Relaxed structures: Im-3m Fe(100) on Pnma LaYO3(100)

6 cells of Fe(100) on 1 of LaYO3(100), with [001] along [001]; the film is strained by +2.8% and −0.9% in the plane and −1.0% along its normal. The learned potential PET-MAD placed the film on the substrate, for up to three pairs of terminations. DFT then relaxed up to 6 Å on each side of the interface, with the rest of the substrate held and the rest of the film rigid, and the same atoms of each slab alone.

The interface (Fe54La12O36Y12), relaxed in r2SCAN+rVV10:
114
Lattice="5.8676 0 0 0 8.4871 0 0 0 43.2" pbc="T T F"
O 5.118 0.135 6.631
O 5.119 4.106 6.634
O 2.282 2.12 7.099
La 5.817 6.365 7.282
Y 3.102 0.098 7.492
Y 3.101 4.144 7.494
La 0.062 2.122 7.586
O 3.574 6.364 7.703
O 1.266 4.877 8.656
O 1.265 7.856 8.652
O 4.008 0.545 9.365
O 4.009 3.692 9.364
O 0.772 2.121 10.043
La 2.799 6.365 10.128
Y 0.029 0.01 10.447
Y 0.031 4.232 10.447
O 5.147 6.366 10.748
La 3.021 2.121 10.808
O 1.808 4.83 11.651
O 1.808 7.901 11.651
O 4.741 0.587 12.332
O 4.741 3.657 12.332
O 2.17 2.122 13.146
La 0.093 6.365 13.208
Y 2.934 0 13.51
Y 2.934 4.244 13.51
La 5.774 2.122 13.812
O 3.697 6.365 13.874
O 1.126 4.83 14.688
O 1.126 7.901 14.688
O 4.06 0.587 15.369
O 4.06 3.657 15.369
O 0.764 2.122 16.183
La 2.841 6.365 16.245
Y 0 0 16.547
Y 0 4.244 16.547
La 3.027 2.122 16.849
O 5.104 6.365 16.911
O 1.808 4.83 17.726
O 1.808 7.901 17.726
O 4.741 0.587 18.407
O 4.741 3.657 18.407
O 2.211 2.122 19.277
La 0.105 6.369 19.292
Y 2.951 0.002 19.592
Y 2.944 4.246 19.576
La 5.764 2.132 19.91
O 3.706 6.365 19.955
O 1.116 4.841 20.771
O 1.154 7.877 20.827
O 4.149 0.553 21.425
O 4.175 3.688 21.392
O 0.705 2.114 22.182
La 2.895 6.342 22.281
La 2.952 2.163 22.748
Y 0.055 4.257 22.695
Y 0.063 8.475 22.688
O 5.102 6.403 23.13
O 2.119 4.406 23.402
O 2.036 8.129 23.661
Fe 4.879 6.71 25.194
Fe 1.968 4.15 25.307
Fe 1.921 6.973 25.311
Fe 1.86 0.994 25.372
Fe 4.88 1.35 25.403
Fe 4.804 3.962 25.503
Fe 0.508 2.633 26.693
Fe 3.316 2.588 26.696
Fe 0.458 5.462 26.7
Fe 3.379 5.501 26.719
Fe 0.366 8.246 26.695
Fe 3.448 8.259 26.714
Fe 1.899 1.186 28.12
Fe 4.85 1.236 28.132
Fe 4.841 4.034 28.121
Fe 1.917 4.056 28.126
Fe 4.849 6.849 28.137
Fe 1.907 6.878 28.113
Fe 0.449 2.628 29.538
Fe 3.368 2.624 29.539
Fe 0.445 5.456 29.541
Fe 3.374 5.458 29.544
Fe 0.439 8.285 29.541
Fe 3.378 8.287 29.535
Fe 1.907 1.214 30.944
Fe 4.841 1.214 30.944
Fe 1.907 4.043 30.944
Fe 4.841 4.043 30.944
Fe 1.907 6.872 30.944
Fe 4.841 6.872 30.944
Fe 0.441 2.628 32.356
Fe 3.374 2.628 32.356
Fe 0.441 5.457 32.356
Fe 3.374 5.457 32.356
Fe 0.441 8.286 32.356
Fe 3.374 8.286 32.356
Fe 1.907 1.214 33.769
Fe 4.841 1.214 33.769
Fe 1.907 4.043 33.769
Fe 4.841 4.043 33.769
Fe 1.907 6.872 33.769
Fe 4.841 6.872 33.769
Fe 0.441 2.628 35.182
Fe 3.374 2.628 35.182
Fe 0.441 5.457 35.182
Fe 3.374 5.457 35.182
Fe 0.441 8.286 35.182
Fe 3.374 8.286 35.182
Fe 1.907 1.214 36.595
Fe 4.841 1.214 36.595
Fe 1.907 4.043 36.595
Fe 4.841 4.043 36.595
Fe 1.907 6.872 36.595
Fe 4.841 6.872 36.595

The strained slab of Im-3m Fe(100) alone (Fe54), relaxed in r2SCAN+rVV10:
54
Lattice="5.8676 0 0 0 8.4871 0 0 0 25.6" pbc="T T F"
Fe 1.795 1.308 7.207
Fe 4.729 1.308 7.207
Fe 1.795 4.137 7.207
Fe 4.729 4.137 7.207
Fe 1.795 6.966 7.207
Fe 4.729 6.966 7.207
Fe 0.328 2.722 8.532
Fe 3.262 2.722 8.532
Fe 0.328 5.551 8.532
Fe 3.262 5.551 8.532
Fe 0.328 8.38 8.532
Fe 3.262 8.38 8.532
Fe 1.795 1.308 9.978
Fe 4.729 1.308 9.978
Fe 1.795 4.137 9.978
Fe 4.729 4.137 9.978
Fe 1.795 6.966 9.978
Fe 4.729 6.966 9.978
Fe 0.328 2.723 11.389
Fe 3.262 2.723 11.389
Fe 0.328 5.552 11.389
Fe 3.262 5.552 11.389
Fe 0.328 8.381 11.389
Fe 3.262 8.381 11.389
Fe 1.795 1.308 12.8
Fe 4.729 1.308 12.8
Fe 1.795 4.137 12.8
Fe 4.729 4.137 12.8
Fe 1.795 6.966 12.8
Fe 4.729 6.966 12.8
Fe 0.328 2.723 14.213
Fe 3.262 2.723 14.213
Fe 0.328 5.552 14.213
Fe 3.262 5.552 14.213
Fe 0.328 8.381 14.213
Fe 3.262 8.381 14.213
Fe 1.795 1.308 15.626
Fe 4.729 1.308 15.626
Fe 1.795 4.137 15.626
Fe 4.729 4.137 15.626
Fe 1.795 6.966 15.626
Fe 4.729 6.966 15.626
Fe 0.328 2.723 17.039
Fe 3.262 2.723 17.039
Fe 0.328 5.552 17.039
Fe 3.262 5.552 17.039
Fe 0.328 8.381 17.039
Fe 3.262 8.381 17.039
Fe 1.795 1.308 18.452
Fe 4.729 1.308 18.452
Fe 1.795 4.137 18.452
Fe 4.729 4.137 18.452
Fe 1.795 6.966 18.452
Fe 4.729 6.966 18.452
